Relaxed surfaces of CsIn2Sb2 (Immm)

Miller indices refer to the conventional cell with roughly a = 5.1 Å, b = 4.7 Å, c = 15.2 Å. A slab's termination, or an adsorbate's site, needn't be the most stable one. Unless it was free, the lattice is the bulk crystal's, which may come from another functional.

A (001) slab (4 Cs, 8 In and 8 Sb atoms), relaxed in r2SCAN+rVV10:
20
Lattice="6.962 0 0 0.5798 6.9378 0 0 0 31.5428" pbc="T T F"
Cs 0 0 8.717
Sb 3.481 0 10.323
Sb 0.29 3.469 10.323
In 5.339 1.764 11.854
In 2.203 5.174 11.854
In 1.896 1.744 12.091
In 5.646 5.194 12.091
Sb 0 0 13.592
Sb 3.771 3.469 13.652
Cs 3.481 0 15.771
Cs 0.29 3.469 15.771
Sb 0 0 17.89
Sb 3.771 3.469 17.951
In 1.875 1.725 19.452
In 5.667 5.213 19.452
In 5.394 1.705 19.689
In 2.148 5.233 19.689
Sb 3.481 0 21.22
Sb 0.29 3.469 21.22
Cs 3.771 3.469 22.826

A (001) slab (2 Cs, 4 In and 4 Sb atoms), relaxed in r2SCAN+rVV10 with the first 4 atoms held:
10
Lattice="4.7134 0 0 0 5.1238 0 0 0 29.4031" pbc="T T F"
In 2.357 0 11.862
In 0 2.562 12.099
Sb 0 0 13.632
Cs 2.357 2.562 15.771
Cs 0 0 8.756
Sb 2.357 2.562 10.296
Sb 0 0 17.727
In 0 2.562 19.349
In 2.357 0 19.552
Sb 2.357 2.562 21.084

A (015) slab (12 Cs, 24 In and 24 Sb atoms), relaxed in r2SCAN+rVV10:
60
Lattice="10.2475 0 0 -2.5619 14.0118 0 0 0 31.6819" pbc="T T F"
Cs -0.043 0.419 8.411
In 2.571 6.208 8.424
Sb 2.577 3.126 8.692
Sb 7.693 3.294 8.732
In 7.711 6.096 9.337
In 5.051 4.043 9.991
In 0.111 4.113 10.017
Sb 5.173 6.928 10.199
Sb -0.019 6.986 10.202
Cs 2.58 9.97 10.778
Cs 7.68 9.9 10.947
Sb -0.021 13.047 11.184
Sb 5.136 13.127 11.167
In 2.57 2.01 11.356
In 7.685 2.124 11.411
In 2.558 13.947 12.401
In 7.684 13.952 12.498
Sb 5.088 2.842 12.733
Sb 0.043 2.853 12.736
Cs 2.574 6.006 13.243
Cs 7.679 6 13.435
Sb 0.024 9.165 13.832
Sb 5.099 9.173 13.808
In -0.006 12.115 13.975
In 5.123 12.123 13.953
In 7.678 10.025 15.076
In 2.568 10.059 15.101
Sb 2.571 13.003 15.209
Sb 7.668 12.967 15.262
Cs 2.559 2.126 15.849
Cs 7.688 2.114 15.833
Sb 0.018 5.285 16.42
Sb 5.115 5.249 16.473
In 0.008 8.227 16.606
In 5.117 8.193 16.581
In 2.562 6.13 17.729
In 7.692 6.137 17.707
Sb 7.662 9.087 17.85
Sb 2.587 9.079 17.873
Cs 0.007 12.252 18.247
Cs 5.111 12.247 18.439
Sb -0.043 1.387 18.945
Sb 5.16 1.398 18.949
In 0.002 4.301 19.184
In 5.127 4.305 19.281
In 2.562 2.116 20.27
In 7.677 2.231 20.326
Sb 2.55 5.125 20.515
Sb 7.707 5.205 20.498
Cs 0.006 8.353 20.735
Cs 5.106 8.283 20.904
Sb 2.512 11.324 21.483
Sb 7.705 11.266 21.48
In 10.137 0.128 21.665
In 5.197 0.197 21.691
In -0.025 12.157 22.345
Sb 2.555 0.947 22.95
Sb 7.67 1.114 22.99
Cs 0.043 3.821 23.271
In 5.114 12.044 23.258

A (105) slab (12 Cs, 24 In and 24 Sb atoms), relaxed in r2SCAN+rVV10:
60
Lattice="9.4269 0 0 2.3567 14.8848 0 0 0 32.0383" pbc="T T F"
Cs 11.694 14.523 8.347
In 4.73 8.567 8.389
Sb 4.759 11.699 8.615
Sb 9.425 11.435 8.708
In 9.452 8.576 9.31
In 2.49 10.686 10.144
In 6.979 10.693 10.173
Sb 2.486 7.793 10.407
Sb 6.981 7.801 10.402
Cs 4.722 4.559 10.975
Cs 9.432 4.712 11.031
Sb 2.332 1.234 11.155
Sb 7.073 1.156 11.154
In 9.411 12.965 11.248
In 4.744 13.095 11.171
In 4.701 0.257 12.613
In 9.425 0.254 12.669
Sb 2.407 12.181 12.771
Sb 7.032 12.18 12.801
Cs 4.717 8.913 13.521
Cs 9.437 8.912 13.583
In 2.343 2.536 13.839
In 7.074 2.537 13.808
Sb 2.369 5.532 13.985
Sb 7.057 5.536 13.968
Sb 4.718 1.557 15.293
Sb 9.411 1.581 15.339
In 4.723 4.56 15.475
In 9.416 4.585 15.455
Cs 4.705 13.232 16.034
Cs 9.435 13.224 16.004
In 2.368 6.986 16.583
In 7.06 7.011 16.563
Sb 2.373 9.99 16.699
Sb 7.066 10.014 16.745
Sb 4.727 6.035 18.071
Sb 9.415 6.039 18.054
In 4.71 9.034 18.23
In 9.44 9.035 18.2
Cs 2.347 2.659 18.456
Cs 7.067 2.658 18.517
Sb 7.108 14.276 19.238
Sb 2.306 14.275 19.267
In 2.359 11.318 19.369
In 7.082 11.314 19.426
In 4.729 13.491 20.79
Sb 9.452 10.337 20.883
Sb 4.711 10.415 20.885
In 9.396 13.361 20.868
Cs 2.352 6.859 21.008
Cs 7.062 7.012 21.064
Sb 4.803 3.77 21.636
Sb 9.297 3.779 21.631
In 4.805 0.878 21.865
In 9.293 0.885 21.894
In 2.331 2.995 22.728
Sb 2.359 0.136 23.331
Sb 9.382 14.757 23.424
In 7.054 3.004 23.649
Cs 2.446 11.933 23.692
